Relaxed structures: β-Al0.25In0.25Ga1.5O3/β-Al1.5Ga0.5O3 on β-Al0.5Ga1.5O3(001)

Each layer is strained to the substrate's lattice, and an alloy is one ordered cell. In a superlattice, the layers' middles were held while the interfaces relaxed.

A superlattice of the two layers (Al18Ga19In3O60), relaxed in r2SCAN:
100
Lattice="12.142 0 0 0 3.007 0 5.2611 0 28.0133" pbc="T T T"
O 8.074 1.504 0.49
O 1.796 0 0.668
Ga 4.534 1.504 1.12
Ga 10.823 0 1.219
O 5.515 0 1.449
O 11.814 1.504 1.518
In 7.578 0 1.838
Al 1.468 1.504 1.826
O 3.267 1.504 2.47
O 9.601 0 2.63
O 1.298 0 3.178
O 7.46 1.504 3.383
Ga 3.15 0 3.866
Ga 9.401 1.504 4.048
O 5.04 0 4.243
O 11.289 1.504 4.387
Ga 6.046 1.504 4.565
Ga 12.283 0 4.668
O 2.741 1.504 5.039
O 9.052 0 5.205
O 6.671 1.504 6.253
O 12.674 0 6.479
Ga 3.142 1.504 6.828
Ga 9.493 0 6.992
O 4.144 0 7.117
O 10.496 1.504 7.264
In 6.204 0 7.603
Al 12.286 1.504 7.613
O 1.943 1.504 8.249
O 8.25 0 8.386
O 12.101 0 8.948
O 6.109 1.504 9.141
Ga 1.816 0 9.634
Ga 8.054 1.504 9.81
O 3.708 0 9.988
O 9.945 1.504 10.138
Ga 4.698 1.504 10.318
Ga 10.941 0 10.431
O 13.521 1.504 10.803
O 7.699 0 10.961
O 5.318 1.504 12.009
O 11.333 0 12.252
Ga 13.902 1.504 12.596
Ga 8.142 0 12.736
O 2.772 0 12.858
O 9.159 1.504 13.008
In 4.827 0 13.343
Al 10.946 1.504 13.378
O 12.719 1.504 14.041
O 6.887 0 14.112
O 10.764 0 14.762
O 4.789 1.504 14.897
Al 12.6 0 15.375
Al 6.691 1.504 15.462
O 14.467 0 15.635
O 8.549 1.504 15.726
Al 9.444 0 15.999
Ga 3.308 1.504 16.024
O 12.341 1.504 16.498
O 6.392 0 16.562
O 9.804 0 17.726
O 3.809 1.504 17.767
Al 6.74 0 18.278
Ga 12.783 1.504 18.276
O 7.644 1.504 18.541
O 13.821 0 18.569
Al 9.512 1.504 18.841
Al 3.544 0 18.865
O 5.389 0 19.479
O 11.351 1.504 19.49
O 9.355 0 20.23
O 15.535 1.504 20.219
Al 11.2 0 20.844
Al 5.232 1.504 20.868
O 13.065 0 21.14
O 7.1 1.504 21.168
Al 8.012 0 21.446
Ga 14.097 1.504 21.431
O 4.951 0 21.982
O 10.918 1.504 21.951
O 8.385 0 23.167
O 14.561 1.504 23.197
Al 5.325 0 23.702
Ga 11.382 1.504 23.718
O 12.415 0 24.018
O 6.231 1.504 23.98
Al 14.293 0 24.309
Al 8.09 1.504 24.285
O 16.139 0 24.931
O 9.941 1.504 24.921
O 14.143 1.504 25.638
O 7.934 0 25.663
Al 9.771 0 26.264
Al 15.999 1.504 26.331
O 11.632 0 26.592
O 5.728 1.504 26.662
Ga 12.686 1.504 26.812
Al 6.642 0 26.955
O 15.718 0 27.424
O 9.447 1.504 27.352
